Relaxed structures from a DFT study of Au on Si's site next to S on Si's site in Si (Fd-3m)

They can include metastable forms, forms that only their symmetry keeps from distorting, and reference structures, such as a clean host or a free molecule. Many lattices were held, and may come from another functional. Learned potentials proposed many of the starting structures, and made any amorphous part.

A supercell with the defect (1 Au, 1 S and 214 Si atoms, charge -1), relaxed in r2SCAN:
216
Lattice="16.3327 0 0 0 0 16.3327 0 -16.3327 0" pbc="T T T"
Si 0.678 -15.652 0.674
Si 6.134 -15.652 0.69
Si 11.569 -15.651 0.677
Si 3.4 -12.93 0.683
Si 8.848 -12.929 0.679
Si 14.289 -12.931 0.677
Si 0.679 -10.2 0.69
Si 6.124 -10.209 0.68
Si 11.569 -10.209 0.679
Si 3.401 -7.485 0.678
Si 8.848 -7.485 0.679
Si 14.293 -7.495 0.689
Si 0.68 -4.765 0.676
Si 6.124 -4.763 0.677
Si 11.572 -4.761 0.679
Si 3.402 -2.043 0.676
Si 8.84 -2.041 0.687
Si 14.291 -2.039 0.672
Si 4.762 -14.29 2.043
Si 10.208 -14.29 2.039
Si 15.652 -14.292 2.04
Si 2.04 -11.575 2.05
Si 7.485 -11.569 2.042
Si 12.93 -11.568 2.039
Si 4.762 -8.849 2.041
Si 10.209 -8.846 2.041
Si 15.649 -8.842 2.047
Si 2.04 -6.124 2.038
Si 7.487 -6.123 2.04
Si 12.93 -6.124 2.041
Si 4.763 -3.402 2.037
Si 10.215 -3.402 2.046
Si 15.65 -3.402 2.035
Si 2.041 -0.678 2.035
Si 7.482 -0.681 2.045
Si 12.931 -0.681 2.038
Si 3.397 -15.653 3.404
Si 8.836 -15.652 3.393
Si 14.283 -15.646 3.401
Si 0.675 -12.941 3.417
Si 6.122 -12.93 3.406
Si 11.568 -12.93 3.401
Si 3.4 -10.212 3.406
Si 8.847 -10.209 3.404
Si 14.292 -10.199 3.394
Si 0.683 -7.487 3.404
Si 6.127 -7.489 3.401
Si 11.569 -7.484 3.405
Si 3.409 -4.771 3.395
Si 8.851 -4.763 3.403
Si 14.291 -4.76 3.403
Si 0.679 -2.041 3.395
Si 6.125 -2.046 3.403
Si 11.579 -2.039 3.413
Si 15.644 -11.553 4.748
Si 2.045 -3.405 4.746
Si 10.19 -0.678 4.744
Si 2.036 -14.315 4.79
Si 7.484 -14.29 4.765
Si 12.924 -14.286 4.766
Si 4.758 -11.574 4.769
Si 10.208 -11.569 4.765
Si 2.038 -8.852 4.767
Si 7.487 -8.849 4.766
Si 12.929 -8.847 4.764
Si 4.766 -6.128 4.762
Si 10.213 -6.121 4.768
Si 15.644 -6.131 4.758
Si 7.49 -3.402 4.764
Si 12.953 -3.4 4.788
Si 4.771 -0.674 4.757
Si 15.65 -0.679 4.754
Si 6.123 -15.653 6.13
Si 11.539 -15.658 6.098
Si 3.392 -12.935 6.135
Si 8.844 -12.93 6.127
Si 14.296 -12.908 6.101
Si 0.678 -10.216 6.128
Si 6.121 -10.212 6.127
Si 11.569 -10.208 6.128
Si 3.407 -7.495 6.12
Si 8.849 -7.485 6.126
Si 14.291 -7.487 6.131
Si 0.7 -4.783 6.106
Si 6.132 -4.771 6.119
Si 11.572 -4.756 6.134
Si 3.423 -2.061 6.105
Si 8.851 -2.043 6.126
Si 0.632 -15.66 6.16
Si 14.296 -1.997 6.158
Si 4.738 -14.315 7.491
Si 10.21 -14.288 7.483
Si 15.596 -14.275 7.489
Si 2.026 -11.584 7.502
Si 7.478 -11.575 7.487
Si 12.927 -11.574 7.484
Si 4.76 -8.852 7.489
Si 15.649 -8.855 7.488
Si 10.214 -8.84 7.487
Si 2.044 -6.143 7.483
Si 7.489 -6.124 7.488
Si 12.953 -6.101 7.489
Si 4.781 -3.405 7.482
Si 10.218 -3.391 7.499
Si 15.674 -3.429 7.461
Si 2.068 -0.703 7.459
Si 7.492 -0.678 7.486
Si 12.903 -0.627 7.479
S 0.81 -2.168 8.717
Si 8.853 -15.652 8.85
Si 14.276 -15.649 8.809
Si 3.4 -10.216 8.849
Si 8.837 -10.2 8.848
Si 0.678 -7.495 8.85
Si 6.123 -7.487 8.845
Si 3.421 -4.783 8.827
Si 8.851 -4.765 8.847
Si 6.132 -2.041 8.849
Si 3.367 -15.66 8.896
Si 0.67 -12.958 8.857
Si 6.111 -12.941 8.853
Si 11.559 -12.923 8.857
Si 14.289 -10.218 8.851
Si 11.578 -7.475 8.852
Si 14.297 -4.732 8.894
Si 11.591 -2.035 8.852
Si 7.488 -14.292 10.208
Si 12.935 -14.298 10.17
Si 4.779 -11.553 10.216
Si 10.198 -11.559 10.204
Si 15.649 -11.583 10.212
Si 2.04 -8.855 10.211
Si 7.48 -8.842 10.211
Si 12.93 -8.85 10.208
Si 4.769 -6.131 10.216
Si 10.191 -6.141 10.214
Si 15.649 -6.135 10.211
Si 2.066 -3.429 10.186
Si 7.493 -3.402 10.21
Si 4.773 -0.679 10.21
Si 10.221 -0.677 10.209
Si 2.038 -14.275 10.264
Si 12.911 -3.402 10.258
Au 15.565 -0.593 10.294
Si 11.595 -15.656 11.564
Si 0.718 -15.649 11.584
Si 6.126 -15.646 11.577
Si 14.295 -12.96 11.565
Si 3.426 -12.908 11.564
Si 8.85 -12.931 11.571
Si 0.677 -10.218 11.571
Si 6.133 -10.2 11.568
Si 11.569 -10.213 11.571
Si 3.397 -7.487 11.569
Si 8.838 -7.495 11.567
Si 14.283 -7.489 11.577
Si 6.125 -4.76 11.569
Si 11.546 -4.787 11.56
Si 0.634 -4.732 11.563
Si 14.284 -2.076 11.577
Si 3.37 -1.997 11.564
Si 8.855 -2.039 11.569
Si 4.762 -14.285 12.936
Si 10.22 -14.301 12.92
Si 15.69 -14.298 12.926
Si 2.044 -11.574 12.933
Si 7.488 -11.568 12.93
Si 12.94 -11.582 12.92
Si 4.763 -8.847 12.931
Si 10.209 -8.848 12.93
Si 15.652 -8.85 12.929
Si 2.038 -6.101 12.907
Si 7.486 -6.124 12.93
Si 12.926 -6.12 12.934
Si 4.74 -3.4 12.907
Si 10.214 -3.403 12.93
Si 15.602 -3.402 12.949
Si 7.489 -0.681 12.929
Si 12.938 -0.713 12.922
Si 2.048 -0.627 12.956
Si 3.43 -15.658 14.32
Si 8.851 -15.652 14.291
Si 14.296 -15.656 14.265
Si 0.671 -12.923 14.301
Si 6.127 -12.93 14.292
Si 11.573 -12.935 14.287
Si 3.399 -10.208 14.291
Si 8.848 -10.209 14.291
Si 14.289 -10.213 14.291
Si 0.675 -7.475 14.282
Si 6.122 -7.484 14.291
Si 11.569 -7.487 14.29
Si 3.393 -4.756 14.288
Si 8.848 -4.761 14.288
Si 14.299 -4.787 14.314
Si 0.675 -2.035 14.269
Si 6.114 -2.039 14.281
Si 11.564 -2.031 14.296
Si 12.94 -14.301 15.64
Si 10.211 -11.571 15.649
Si 2.041 -8.84 15.646
Si 4.759 -6.121 15.647
Si 2.029 -3.391 15.642
Si 7.481 -3.402 15.645
Si 12.93 -3.403 15.646
Si 15.651 -0.677 15.639
Si 2.044 -14.288 15.65
Si 7.489 -14.29 15.652
Si 4.762 -11.569 15.652
Si 15.656 -11.559 15.662
Si 7.486 -8.846 15.651
Si 12.93 -8.848 15.651
Si 10.209 -6.122 15.651
Si 15.646 -6.141 15.669
Si 4.783 -0.678 15.67
Si 10.2 -0.685 15.66
